Computed properties of Fr2SnI4 (I4/mmm)

The starting structure is a guess, made by putting other elements into another crystal's structure, with its cell estimated from like compounds, by learned potentials and a fit to DFT's volumes.

How was it computed?
The geometry is from HSE06 (our DFT code, 480 eV cutoff) under symmetry constraints. Single-point runs followed with the hybrid HISS+SOC (our DFT code). Values from r2SCAN (our DFT code) and the machine-learned potential PET-MAD-S 1.6+D3(BJ) follow a separate relaxation.

Computing times, on virtual CPUs of a shared AMD EPYC server
Method | k-points | One run
HSE06 (our DFT code) | 4×4×4 | 40 s on 6 CPUs
HSE06 (VASP) | 3×3×3 | not given
r2SCAN (our DFT code) | 4×4×4 | 46 s on 1 CPU
r2SCAN+rVV10 (VASP) | 4×4×4 | not given
TASK (VASP) | 4×4×4 | not given
HISS+SOC (our DFT code) | 3×3×3 | 5.8 min on 8 CPUs
PET-MAD-S 1.6+D3(BJ) | n/a | under 1 s on 1 CPU
One run is the wall time to compute the 7-atom cell from scratch, at fixed geometry with those k-points, plus any analysis of its bands, orbitals and charges, which differs between methods. Semilocal runs correct the energies, forces and stresses of HSE06 (VASP) and HISS+SOC (our DFT code) for a coarse k-mesh, and a single run's time leaves them out.

The formation energy's elemental references include the I2 molecule. HISS is a doubly range-separated hybrid on PBE, with exact exchange only at middle range.

What does the calculation predict?
Property | Method and value
Band gap (eV) | HSE06 gives 1.44, r2SCAN gives 1.14, HISS+SOC gives 1.24
Formation energy (eV/atom) | HSE06 gives −1.251, r2SCAN gives −1.368, PET-MAD-S 1.6+D3(BJ) gives −1.460
Volume per atom (Å³) | HSE06 gives 54.80, r2SCAN gives 54.28, PET-MAD-S 1.6+D3(BJ) gives 51.73
Bulk modulus (GPa) | PET-MAD-S 1.6+D3(BJ) gives 14
Harmonic-mean electron mass (m_e) | r2SCAN gives 0.173, HISS+SOC gives 0.146
Harmonic-mean hole mass (m_e) | r2SCAN gives 0.14, HISS+SOC gives 0.15
Shear modulus (GPa) | PET-MAD-S 1.6+D3(BJ) gives 5

In HSE06 the gap is direct.

What is known of its stability?
At 0 K, PBEsol in our DFT code finds no imaginary vibration at the zone centre.

Where are the atoms?
The crystal is tetragonal, I4/mmm (No. 139), with a = 6.252 Å, c = 19.629 Å. Its sites are Sn 2a (0, 0, 0); I 4c (0, 1/2, 0), 4e (0, 0, 0.1612); Fr 4e (0, 0, 0.3609). Sn has 6 I at 3.13 to 3.16 Å.